Relaxed crystal structures

GdFeSi (P4/nmm), relaxed in r2SCAN:
{"group": "P4/nmm", "origin": 2, "cell": {"a": 4.021, "c": 6.654}, "sites": [["Gd", "2c", 0.25, 0.25, 0.3163], ["Fe", "2a", 0.75, 0.25, 0], ["Si", "2c", 0.25, 0.25, 0.8315]]}

ThFe5Al7 (Imm2), relaxed in r2SCAN:
{"group": "Imm2", "cell": {"a": 5, "b": 8.815, "c": 8.788}, "sites": [["Th", "2a", 0, 0, 0], ["Fe", "2b", 0, 0.5, 0.2735], ["Fe", "8e", 0.2506, 0.2487, 0.7577], ["Al", "2a", 0, 0, 0.3531], ["Al", "2a", 0, 0, 0.6569], ["Al", "2b", 0, 0.5, 0.7353], ["Al", "4d", 0, 0.28, 0.5036], ["Al", "4d", 0, 0.3487, 0.0148]]}
